Relaxed structures from a DFT study of the reaction H* + H* → H2(g) (recombinative desorption) at the two atoms of one dimer (Si-H and Si-H) on otherwise clean Si(001)-2×1, calculated in a cell of four dimers

They can include metastable forms and reference structures, such as a clean host or a free molecule. Learned potentials proposed many of the starting structures, and made any amorphous part.

A slab (H18Si56), relaxed in r2SCAN+rVV10 with the first 32 atoms held:
74
Lattice="10.8716 0 0 0 10.8716 0 0 0 22.5" pbc="T T F"
H 1.917 0.801 6
H 7.353 0.801 6
H 0.801 1.917 6
H 6.237 1.917 6
H 4.635 3.519 6
H 10.07 3.519 6
H 3.519 4.635 6
H 8.955 4.635 6
H 1.917 6.237 6
H 7.353 6.237 6
H 0.801 7.353 6
H 6.237 7.353 6
H 4.635 8.955 6
H 10.07 8.955 6
H 3.519 10.07 6
H 8.955 10.07 6
Si 2.718 0 6.968
Si 8.154 0 6.968
Si 0 2.718 6.968
Si 5.436 2.718 6.968
Si 2.718 5.436 6.968
Si 8.154 5.436 6.968
Si 0 8.154 6.968
Si 5.436 8.154 6.968
Si 4.077 1.359 8.327
Si 9.513 1.359 8.327
Si 1.359 4.077 8.327
Si 6.795 4.077 8.327
Si 4.077 6.795 8.327
Si 9.513 6.795 8.327
Si 1.359 9.513 8.327
Si 6.795 9.513 8.327
Si 5.475 0.036 9.685
Si 2.728 2.728 9.685
Si 8.142 2.704 9.686
Si 5.395 5.395 9.677
Si 0.036 5.475 9.685
Si 2.705 8.142 9.686
Si 8.174 8.174 9.68
Si 10.828 10.828 9.681
Si 1.336 1.336 10.943
Si 6.781 6.78 10.925
Si 9.525 4.096 10.954
Si 4.096 9.524 10.954
Si 6.818 1.368 11.135
Si 4.061 4.061 11.132
Si 1.368 6.818 11.135
Si 9.499 9.499 11.145
Si 2.718 0.001 12.275
Si 0.003 2.718 12.275
Si 8.169 5.471 12.258
Si 5.471 8.169 12.258
Si 5.434 2.71 12.53
Si 2.71 5.434 12.531
Si 10.87 8.152 12.557
Si 8.151 10.87 12.557
Si 4.079 1.216 13.802
Si 9.671 1.351 13.811
Si 1.216 4.08 13.803
Si 6.846 4.183 13.754
Si 9.466 6.677 13.796
Si 4.183 6.846 13.754
Si 6.676 9.466 13.796
Si 1.351 9.671 13.812
Si 2.022 2.023 14.54
Si 8.913 3.429 14.528
Si 3.428 8.911 14.53
Si 5.994 5.994 15.005
Si 7.693 7.693 14.978
Si 10.438 5.03 15.225
Si 5.028 10.437 15.224
Si 0.451 0.452 15.268
H 5.589 5.589 16.381
H 8.047 8.047 16.384

A slab (H18Si56), relaxed in r2SCAN+rVV10 with the first 32 atoms held:
74
Lattice="10.8716 0 0 0 10.8716 0 0 0 25" pbc="T T F"
H 1.917 0.801 6
H 7.353 0.801 6
H 0.801 1.917 6
H 6.237 1.917 6
H 4.635 3.519 6
H 10.07 3.519 6
H 3.519 4.635 6
H 8.955 4.635 6
H 1.917 6.237 6
H 7.353 6.237 6
H 0.801 7.353 6
H 6.237 7.353 6
H 4.635 8.955 6
H 10.07 8.955 6
H 3.519 10.07 6
H 8.955 10.07 6
Si 2.718 0 6.968
Si 8.154 0 6.968
Si 0 2.718 6.968
Si 5.436 2.718 6.968
Si 2.718 5.436 6.968
Si 8.154 5.436 6.968
Si 0 8.154 6.968
Si 5.436 8.154 6.968
Si 4.077 1.359 8.327
Si 9.513 1.359 8.327
Si 1.359 4.077 8.327
Si 6.795 4.077 8.327
Si 4.077 6.795 8.327
Si 9.513 6.795 8.327
Si 1.359 9.513 8.327
Si 6.795 9.513 8.327
Si 5.475 0.036 9.685
Si 2.728 2.728 9.685
Si 8.142 2.705 9.686
Si 5.395 5.395 9.678
Si 0.036 5.476 9.684
Si 2.705 8.142 9.686
Si 8.173 8.174 9.68
Si 10.827 10.828 9.681
Si 1.336 1.336 10.942
Si 6.78 6.781 10.926
Si 9.525 4.096 10.953
Si 4.096 9.525 10.954
Si 6.818 1.368 11.135
Si 4.061 4.061 11.133
Si 1.368 6.818 11.134
Si 9.498 9.498 11.145
Si 2.717 0.001 12.274
Si 0.002 2.717 12.274
Si 8.17 5.47 12.258
Si 5.47 8.17 12.258
Si 5.434 2.709 12.53
Si 2.709 5.434 12.53
Si 10.87 8.152 12.557
Si 8.151 10.87 12.557
Si 4.079 1.214 13.802
Si 9.672 1.35 13.811
Si 1.215 4.079 13.803
Si 6.846 4.182 13.753
Si 9.466 6.677 13.796
Si 4.183 6.846 13.754
Si 6.676 9.466 13.797
Si 1.35 9.672 13.811
Si 2.021 2.021 14.538
Si 8.912 3.427 14.53
Si 3.425 8.909 14.533
Si 5.994 5.994 15.004
Si 7.693 7.692 14.977
Si 10.438 5.029 15.225
Si 5.027 10.437 15.225
Si 0.45 0.45 15.272
H 5.588 5.588 16.379
H 8.047 8.046 16.383
